Relaxed surfaces of W7Ta8Au6 (I4/mmm)

Miller indices refer to the conventional cell with roughly a = 3.3 Å, c = 65.5 Å. A slab's termination, or an adsorbate's site, needn't be the most stable one. Unless it was free, the lattice is the bulk crystal's, which may come from another functional.

A (001) slab (6 Au, 8 Ta and 7 W atoms), relaxed in r2SCAN with the first 15 atoms held:
21
Lattice="3.2885 0 0 0 3.2885 0 0 0 46.1417" pbc="T T F"
Ta 1.644 1.644 12.068
Au 0 0 13.628
Au 1.644 1.644 15.248
Ta 0 0 16.808
W 1.644 1.644 18.337
Ta 0 0 19.866
Au 1.644 1.644 21.426
Au 0 0 23.051
Ta 1.644 1.644 24.61
W 0 0 26.125
Ta 1.644 1.644 27.726
W 0 0 29.342
W 1.644 1.644 30.871
W 0 0 32.401
Ta 1.644 1.644 34.017
Au 0 0 7.403
Ta 1.644 1.644 9.013
W 0 0 10.54
W 0 0 35.619
Ta 1.644 1.644 37.118
Au 0 0 38.74

A (001) slab (6 Au, 8 Ta and 7 W atoms), relaxed in r2SCAN:
21
Lattice="3.2885 0 0 0 3.2885 0 0 0 46.1468" pbc="T T F"
Au 0 0 7.405
Ta 1.644 1.644 9.016
W 0 0 10.544
Ta 1.644 1.644 12.073
Au 0 0 13.629
Au 1.644 1.644 15.247
Ta 0 0 16.812
W 1.644 1.644 18.324
Ta 0 0 19.926
W 1.644 1.644 21.544
W 0 0 23.073
W 1.644 1.644 24.603
Ta 0 0 26.22
W 1.644 1.644 27.823
Ta 0 0 29.335
Au 1.644 1.644 30.9
Au 0 0 32.518
Ta 1.644 1.644 34.074
W 0 0 35.603
Ta 1.644 1.644 37.131
Au 0 0 38.742

A (001) slab with H added as an adsorbate (24 Au, 1 H, 32 Ta and 28 W atoms), relaxed in r2SCAN with the first 72 atoms held:
85
Lattice="6.577 0 0 0 6.577 0 0 0 46.1417" pbc="T T F"
Au 0 0 6.151
Au 3.289 0 6.151
Au 0 3.289 6.151
Au 3.289 3.289 6.151
Ta 1.644 1.644 7.761
Ta 4.933 1.644 7.761
Ta 1.644 4.933 7.761
Ta 4.933 4.933 7.761
W 0 0 9.288
W 3.289 0 9.288
W 0 3.289 9.288
W 3.289 3.289 9.288
Ta 1.644 1.644 10.818
Ta 4.933 1.644 10.818
Ta 1.644 4.933 10.818
Ta 4.933 4.933 10.818
Au 0 0 12.378
Au 3.289 0 12.378
Au 0 3.289 12.378
Au 3.289 3.289 12.378
Au 1.644 1.644 13.998
Au 4.933 1.644 13.998
Au 1.644 4.933 13.998
Au 4.933 4.933 13.998
Ta 0 0 15.558
Ta 3.289 0 15.558
Ta 0 3.289 15.558
Ta 3.289 3.289 15.558
W 1.644 1.644 17.087
W 4.933 1.644 17.087
W 1.644 4.933 17.087
W 4.933 4.933 17.087
Ta 0 0 18.616
Ta 3.289 0 18.616
Ta 0 3.289 18.616
Ta 3.289 3.289 18.616
Au 1.644 1.644 20.176
Au 4.933 1.644 20.176
Au 1.644 4.933 20.176
Au 4.933 4.933 20.176
Au 0 0 21.801
Au 3.289 0 21.801
Au 0 3.289 21.801
Au 3.289 3.289 21.801
Ta 1.644 1.644 23.36
Ta 4.933 1.644 23.36
Ta 1.644 4.933 23.36
Ta 4.933 4.933 23.36
W 0 0 24.875
W 3.289 0 24.875
W 0 3.289 24.875
W 3.289 3.289 24.875
Ta 1.644 1.644 26.476
Ta 4.933 1.644 26.476
Ta 1.644 4.933 26.476
Ta 4.933 4.933 26.476
W 0 0 28.092
W 3.289 0 28.092
W 0 3.289 28.092
W 3.289 3.289 28.092
W 1.644 1.644 29.621
W 4.933 1.644 29.621
W 1.644 4.933 29.621
W 4.933 4.933 29.621
W 0 0 31.151
W 3.289 0 31.151
W 0 3.289 31.151
W 3.289 3.289 31.151
Ta 1.644 1.644 32.767
Ta 4.933 1.644 32.767
Ta 1.644 4.933 32.767
Ta 4.933 4.933 32.767
W 0.003 0 34.378
W 3.286 0 34.378
W 3.295 3.289 34.353
W 6.571 3.289 34.353
Ta 4.933 1.632 35.881
Ta 1.644 1.718 35.855
Ta 1.644 4.859 35.855
Ta 4.933 4.945 35.881
Au 0.058 0 37.467
Au 3.231 0 37.467
Au 3.333 3.289 37.52
Au 6.532 3.289 37.52
H 1.644 0 38.4

A (001) slab with H added as an adsorbate (24 Au, 1 H, 32 Ta and 28 W atoms), relaxed in r2SCAN with the first 72 atoms held:
85
Lattice="6.577 0 0 0 6.577 0 0 0 46.1417" pbc="T T F"
Au 0 0 6.153
Au 3.289 0 6.153
Au 0 3.289 6.153
Au 3.289 3.289 6.153
Ta 1.644 1.644 7.775
Ta 4.933 1.644 7.775
Ta 1.644 4.933 7.775
Ta 4.933 4.933 7.775
W 0 0 9.274
W 3.289 0 9.274
W 0 3.289 9.274
W 3.289 3.289 9.274
Ta 1.644 1.644 10.875
Ta 4.933 1.644 10.875
Ta 1.644 4.933 10.875
Ta 4.933 4.933 10.875
W 0 0 12.491
W 3.289 0 12.491
W 0 3.289 12.491
W 3.289 3.289 12.491
W 1.644 1.644 14.02
W 4.933 1.644 14.02
W 1.644 4.933 14.02
W 4.933 4.933 14.02
W 0 0 15.55
W 3.289 0 15.55
W 0 3.289 15.55
W 3.289 3.289 15.55
Ta 1.644 1.644 17.166
Ta 4.933 1.644 17.166
Ta 1.644 4.933 17.166
Ta 4.933 4.933 17.166
W 0 0 18.767
W 3.289 0 18.767
W 0 3.289 18.767
W 3.289 3.289 18.767
Ta 1.644 1.644 20.281
Ta 4.933 1.644 20.281
Ta 1.644 4.933 20.281
Ta 4.933 4.933 20.281
Au 0 0 21.841
Au 3.289 0 21.841
Au 0 3.289 21.841
Au 3.289 3.289 21.841
Au 1.644 1.644 23.466
Au 4.933 1.644 23.466
Au 1.644 4.933 23.466
Au 4.933 4.933 23.466
Ta 0 0 25.025
Ta 3.289 0 25.025
Ta 0 3.289 25.025
Ta 3.289 3.289 25.025
W 1.644 1.644 26.554
W 4.933 1.644 26.554
W 1.644 4.933 26.554
W 4.933 4.933 26.554
Ta 0 0 28.083
Ta 3.289 0 28.083
Ta 0 3.289 28.083
Ta 3.289 3.289 28.083
Au 1.644 1.644 29.644
Au 4.933 1.644 29.644
Au 1.644 4.933 29.644
Au 4.933 4.933 29.644
Au 0 0 31.264
Au 3.289 0 31.264
Au 0 3.289 31.264
Au 3.289 3.289 31.264
Ta 1.644 1.644 32.824
Ta 4.933 1.644 32.824
Ta 1.644 4.933 32.824
Ta 4.933 4.933 32.824
W 3.285 0.005 34.333
W 3.285 3.283 34.333
W 0.004 0.004 34.359
W 0.004 3.285 34.359
Ta 4.877 1.644 35.847
Ta 1.69 1.644 35.928
Ta 1.7 4.933 35.855
Ta 4.896 4.933 35.863
Au 6.569 3.366 37.433
Au 6.569 6.5 37.433
Au 3.367 3.325 37.55
Au 3.367 6.541 37.55
H 0.7 1.644 37.902

A (001) slab with H added as an adsorbate (24 Au, 1 H, 32 Ta and 28 W atoms), relaxed in r2SCAN with the first 72 atoms held:
85
Lattice="6.577 0 0 0 6.577 0 0 0 46.1417" pbc="T T F"
Au 0 0 6.153
Au 3.289 0 6.153
Au 0 3.289 6.153
Au 3.289 3.289 6.153
Ta 1.644 1.644 7.775
Ta 4.933 1.644 7.775
Ta 1.644 4.933 7.775
Ta 4.933 4.933 7.775
W 0 0 9.274
W 3.289 0 9.274
W 0 3.289 9.274
W 3.289 3.289 9.274
Ta 1.644 1.644 10.875
Ta 4.933 1.644 10.875
Ta 1.644 4.933 10.875
Ta 4.933 4.933 10.875
W 0 0 12.491
W 3.289 0 12.491
W 0 3.289 12.491
W 3.289 3.289 12.491
W 1.644 1.644 14.02
W 4.933 1.644 14.02
W 1.644 4.933 14.02
W 4.933 4.933 14.02
W 0 0 15.55
W 3.289 0 15.55
W 0 3.289 15.55
W 3.289 3.289 15.55
Ta 1.644 1.644 17.166
Ta 4.933 1.644 17.166
Ta 1.644 4.933 17.166
Ta 4.933 4.933 17.166
W 0 0 18.767
W 3.289 0 18.767
W 0 3.289 18.767
W 3.289 3.289 18.767
Ta 1.644 1.644 20.281
Ta 4.933 1.644 20.281
Ta 1.644 4.933 20.281
Ta 4.933 4.933 20.281
Au 0 0 21.841
Au 3.289 0 21.841
Au 0 3.289 21.841
Au 3.289 3.289 21.841
Au 1.644 1.644 23.466
Au 4.933 1.644 23.466
Au 1.644 4.933 23.466
Au 4.933 4.933 23.466
Ta 0 0 25.025
Ta 3.289 0 25.025
Ta 0 3.289 25.025
Ta 3.289 3.289 25.025
W 1.644 1.644 26.554
W 4.933 1.644 26.554
W 1.644 4.933 26.554
W 4.933 4.933 26.554
Ta 0 0 28.083
Ta 3.289 0 28.083
Ta 0 3.289 28.083
Ta 3.289 3.289 28.083
Au 1.644 1.644 29.644
Au 4.933 1.644 29.644
Au 1.644 4.933 29.644
Au 4.933 4.933 29.644
Au 0 0 31.264
Au 3.289 0 31.264
Au 0 3.289 31.264
Au 3.289 3.289 31.264
Ta 1.644 1.644 32.824
Ta 4.933 1.644 32.824
Ta 1.644 4.933 32.824
Ta 4.933 4.933 32.824
W 0.004 0.004 34.349
W 3.285 0.004 34.349
W 0.004 3.285 34.349
W 3.285 3.285 34.349
Ta 4.933 1.644 35.835
Ta 1.644 4.933 35.835
Ta 1.644 1.644 35.925
Ta 4.933 4.933 35.898
Au 3.338 3.338 37.472
Au 6.527 3.338 37.472
Au 3.338 6.527 37.472
Au 6.527 6.527 37.472
H 1.644 1.644 37.907
